Relaxed surfaces of CaAlRh (Pnma)

Miller indices refer to the conventional cell with roughly a = 7.0 Å, b = 4.2 Å, c = 7.9 Å. A slab's termination, or an adsorbate's site, needn't be the most stable one. Unless it was free, the lattice is the bulk crystal's, which may come from another functional.

A (101) slab (8 Al, 8 Ca and 8 Rh atoms), relaxed in r2SCAN with the first 12 atoms held:
24
Lattice="4.1784 0 0 0 10.5601 0 0 0 23.9143" pbc="T T F"
Al 1.045 1.521 9.745
Rh 3.134 7.433 9.796
Al 1.045 6.073 10.41
Ca 3.134 3.784 10.922
Rh 3.134 0.787 11.045
Ca 1.045 9.268 11.145
Ca 3.134 7.043 12.769
Rh 1.045 4.964 12.87
Ca 1.045 1.968 12.993
Al 3.134 10.238 13.504
Rh 1.045 8.878 14.119
Al 3.134 4.23 14.169
Ca 3.134 2.266 7.382
Ca 1.045 7.79 7.701
Rh 1.045 0.113 7.827
Al 3.134 5.364 8.435
Rh 1.045 4.047 8.795
Al 3.134 9.966 8.907
Al 1.045 6.345 15.007
Rh 3.134 1.705 15.119
Al 1.045 0.387 15.48
Rh 3.134 5.638 16.088
Ca 3.134 8.521 16.214
Ca 1.045 3.485 16.532

A (102) slab (16 Al, 16 Ca and 16 Rh atoms), relaxed in r2SCAN with the first 21 atoms held:
48
Lattice="4.1784 0 0 0 16.2439 0 0 0 29.4285" pbc="T T F"
Ca 1.045 1.346 12.015
Al 3.134 3.867 12.396
Al 1.045 6.124 12.506
Ca 3.134 8.646 12.887
Al 3.134 15.589 13.24
Ca 3.134 12.328 13.579
Rh 3.134 5.851 13.973
Rh 3.134 1.743 14.059
Rh 1.045 10.393 14.348
Rh 1.045 14.501 14.262
Ca 1.045 3.916 14.742
Al 1.045 0.655 15.081
Ca 1.045 7.598 15.434
Al 3.134 10.12 15.815
Al 1.045 12.377 15.925
Ca 3.134 14.898 16.306
Al 3.134 5.597 16.659
Ca 3.134 2.337 16.998
Rh 3.134 12.103 17.392
Rh 3.134 7.995 17.478
Rh 1.045 4.51 17.681
Rh 1.045 14.145 7.8
Ca 1.045 11.436 8.542
Al 3.134 13.876 9.006
Al 1.045 15.99 9.232
Ca 3.134 2.471 9.411
Ca 3.134 6.136 10.027
Al 3.134 9.318 9.988
Rh 3.134 11.673 10.613
Rh 3.134 15.939 10.594
Rh 1.045 8.207 10.818
Rh 1.045 4.124 11.014
Ca 1.045 13.86 11.324
Al 1.045 10.615 11.649
Rh 1.045 0.372 17.697
Ca 1.045 10.141 18.18
Al 1.045 6.899 18.417
Ca 1.045 13.825 18.777
Al 3.134 0.043 19.189
Al 1.045 2.374 19.294
Ca 3.134 4.804 19.818
Al 3.134 11.867 20.063
Rh 3.134 2.024 20.513
Ca 3.134 8.686 20.619
Rh 1.045 10.913 20.935
Rh 3.134 14.276 20.855
Ca 1.045 0.182 21.659
Al 1.045 13.197 21.687

A (112) slab (16 Al, 16 Ca and 16 Rh atoms), relaxed in r2SCAN:
48
Lattice="8.2609 0 0 -4.0339 10.6162 0 0 0 24.3661" pbc="T T F"
Ca 4.601 7.445 7.653
Al 0.804 10.207 7.699
Ca 6.875 1.913 7.898
Rh 2.49 5.57 7.872
Rh -0.609 8.269 8.005
Al 1.961 3.206 8.306
Al 4.496 4.298 8.434
Ca -0.425 5.399 8.405
Ca -2.303 10.582 8.464
Rh 3.987 1.857 8.756
Rh 2.97 9.835 8.835
Al 1.607 7.703 8.906
Rh 0.287 3.016 10.166
Al -1.423 7.948 10.22
Rh 5.533 5.779 10.259
Ca 2.501 5.053 10.625
Ca 0.731 10.161 10.695
Al 7.876 0.63 10.761
Al 2.502 1.916 10.876
Ca 5.594 2.879 11.048
Ca 3.819 8.121 11.194
Rh 0.786 7.334 11.35
Rh -2.288 10.121 11.447
Al -0.663 5.199 11.581
Al 4.89 5.417 12.785
Rh 6.515 0.495 12.919
Rh 3.441 3.283 13.016
Ca 0.408 2.495 13.172
Ca -1.367 7.737 13.318
Al 1.725 8.7 13.49
Al -3.649 9.986 13.605
Ca 3.496 0.455 13.671
Ca 1.726 5.563 13.741
Al 5.65 2.668 14.146
Rh -1.306 4.837 14.107
Rh 3.94 7.6 14.2
Rh 1.257 0.782 15.531
Al 2.62 2.913 15.46
Rh 0.24 8.76 15.61
Ca 6.53 0.034 15.902
Al -0.269 6.318 15.933
Ca 4.652 5.217 15.961
Al 2.266 7.41 16.061
Rh 4.836 2.347 16.361
Rh 1.737 5.046 16.494
Ca -2.648 8.703 16.468
Al 3.423 0.409 16.667
Ca -0.374 3.171 16.713

A (201) slab (16 Al, 16 Ca and 16 Rh atoms), relaxed in r2SCAN with the first 18 atoms held:
48
Lattice="4.1784 0 0 0 17.1382 0 0 0 27.0002" pbc="T T F"
Al 1.045 5.896 10.979
Ca 1.045 2.789 11.449
Rh 1.045 15.302 11.769
Rh 3.134 4.799 11.991
Ca 3.134 0.174 12.311
Ca 3.134 7.689 12.793
Rh 3.134 11.508 12.841
Al 3.134 14.205 12.781
Al 1.045 10.025 13.009
Al 3.134 2.989 13.991
Rh 1.045 1.506 14.159
Ca 1.045 5.325 14.207
Al 1.045 15.947 14.219
Ca 1.045 12.84 14.689
Rh 1.045 8.214 15.009
Rh 3.134 14.85 15.231
Ca 3.134 10.224 15.552
Al 3.134 7.117 16.021
Ca 1.045 2.396 7.658
Rh 1.045 15.687 7.696
Al 3.134 16.98 7.665
Al 1.045 13.184 7.9
Ca 1.045 10.122 8.159
Rh 1.045 5.043 8.742
Rh 3.134 11.983 8.778
Ca 3.134 7.125 9.004
Rh 3.134 1.443 9.523
Al 3.134 4.038 9.527
Ca 3.134 14.766 9.644
Al 1.045 17.077 9.74
Al 3.134 10.084 10.672
Rh 1.045 8.632 10.78
Ca 1.045 12.39 11.002
Ca 3.134 0.624 15.998
Rh 3.134 4.382 16.22
Al 1.045 2.929 16.328
Al 3.134 13.075 17.26
Ca 1.045 15.386 17.356
Al 1.045 8.976 17.473
Rh 1.045 11.571 17.477
Ca 1.045 5.889 17.996
Rh 1.045 1.031 18.222
Rh 3.134 7.971 18.258
Ca 3.134 2.891 18.841
Al 3.134 16.968 19.1
Ca 3.134 10.618 19.342
Al 1.045 13.172 19.335
Rh 3.134 14.465 19.304
